Relaxed surfaces of NbN2Li2F (P-3m1)

Miller indices refer to the conventional cell with roughly a = 3.0 Å, c = 7.2 Å. A slab's termination, or an adsorbate's site, needn't be the most stable one. Unless it was free, the lattice is the bulk crystal's, which may come from another functional.

A (01-12) slab (5 F, 10 Li, 10 N and 5 Nb atoms), relaxed in r2SCAN with the first 6 atoms held:
30
Lattice="3.0597 0 0 0 9.0257 0 0 0 23.4819" pbc="T T F"
N 0 0.136 11.68
Nb 1.53 1.556 11.741
Li 1.53 4.642 11.684
F 0 6.069 11.741
N 0 2.976 11.802
Li 1.53 7.495 11.797
N 0 6.107 7.365
Li 1.53 1.691 7.531
N 0 8.906 7.531
F 0 3.077 7.592
Li 1.53 4.482 7.59
Nb 1.53 7.331 7.581
Nb 0 0.103 9.484
N 1.53 7.569 9.502
N 1.53 1.442 9.637
Li 0 3.189 9.595
F 1.53 4.558 9.649
Li 0 5.99 9.74
Li 0 6.148 13.741
N 1.53 1.67 13.845
F 1.53 7.579 13.832
Li 0 8.949 13.887
Nb 0 3.009 13.997
N 1.53 4.569 13.979
F 0 0.035 15.89
Nb 1.53 4.806 15.901
Li 1.53 7.656 15.891
Li 1.53 1.421 15.951
N 0 3.231 15.951
N 0 6.031 16.117

A (0001) slab (4 F, 8 Li, 8 N and 4 Nb atoms), relaxed in r2SCAN with the first 10 atoms held:
24
Lattice="3.0597 0 0 0 5.2996 0 0 0 29.392" pbc="T T F"
Nb 0 0 12.164
Nb 1.53 2.65 12.164
N 0 1.767 13.278
N 1.53 4.416 13.278
Li 1.53 0.883 14.696
Li 0 3.533 14.696
F 0 0 15.817
F 1.53 2.65 15.817
Li 0 1.767 16.939
Li 1.53 4.416 16.939
Li 1.53 0.923 7.912
F 0 0.119 8.404
F 1.53 2.54 8.619
Li 1.53 4.214 9.555
Li 0 1.877 9.685
N 0 3.531 11.043
N 1.53 0.885 11.059
N 0 3.534 18.305
N 1.53 0.89 18.431
Nb 1.53 2.705 19.285
Nb 0 0.144 19.717
N 0 1.829 20.589
N 1.53 4.391 20.659
Li 0 3.468 21.605

A (01-13) slab (12 F, 24 Li, 24 N and 12 Nb atoms), relaxed in r2SCAN with the first 26 atoms held:
72
Lattice="6.1194 0 0 -1.5298 10.7967 0 0 0 25.5384" pbc="T T F"
Li 1.53 7.783 10.976
Li 4.59 7.783 10.976
F 0 6.374 11.204
F 3.06 6.374 11.204
Li 1.53 4.965 11.432
Li 4.59 4.965 11.432
N 0 3.355 11.878
N 3.06 3.355 11.878
Nb 1.53 1.951 12.101
Nb 4.59 1.951 12.101
N 0 0.547 12.323
N 3.06 0.547 12.323
Li 0 9.734 12.769
Li 3.06 9.734 12.769
F 1.53 8.325 12.997
F 4.59 8.325 12.997
Li 0 6.916 13.225
Li 3.06 6.916 13.225
N 1.53 5.306 13.671
N 4.59 5.306 13.671
Nb 0 3.902 13.894
Nb 3.06 3.902 13.894
N 1.53 2.498 14.116
N 4.59 2.498 14.116
Li 0 0.888 14.562
Li 3.06 0.888 14.562
F 0.107 2.512 7.734
F 2.95 2.514 7.733
Li 1.528 3.603 7.681
Li 1.528 1.087 7.923
Li 4.588 1.466 7.893
N 1.518 10.247 8.3
N 4.602 10.245 8.3
N 1.535 7.474 8.696
N 4.586 7.474 8.707
Nb 0.002 8.725 8.67
Nb 3.059 8.735 8.658
F 1.529 4.518 9.3
Li -0.069 5.957 9.26
Li 3.122 5.97 9.256
F 4.59 4.562 9.518
Li -0.106 3.131 9.631
Li 3.166 3.137 9.626
N 4.59 1.436 10.043
N 1.53 1.406 10.056
Nb 0 0.08 10.163
Nb 3.059 0.079 10.164
N 0.001 9.34 10.498
N 3.059 9.348 10.488
F -0.002 10.234 14.736
F 3.057 10.25 14.745
Li 1.518 8.826 14.909
Li 4.597 8.827 14.909
N -0.001 7.265 15.503
N 3.058 7.289 15.457
N 0.001 4.4 15.939
Nb 1.517 5.745 15.88
Nb 4.606 5.748 15.877
N 3.061 4.407 16.027
Li 1.529 2.608 16.188
Li 4.614 2.623 16.187
F -0.002 1.339 16.464
F 3.064 1.34 16.47
Li -0.008 10.695 16.709
Li 3.048 10.735 16.696
Nb 3.058 7.991 17.245
N 1.509 9.221 17.224
N 4.606 9.221 17.222
Nb -0.003 7.959 17.305
N 1.576 6.473 17.695
N 4.544 6.474 17.695
Li 3.061 5.231 18.139
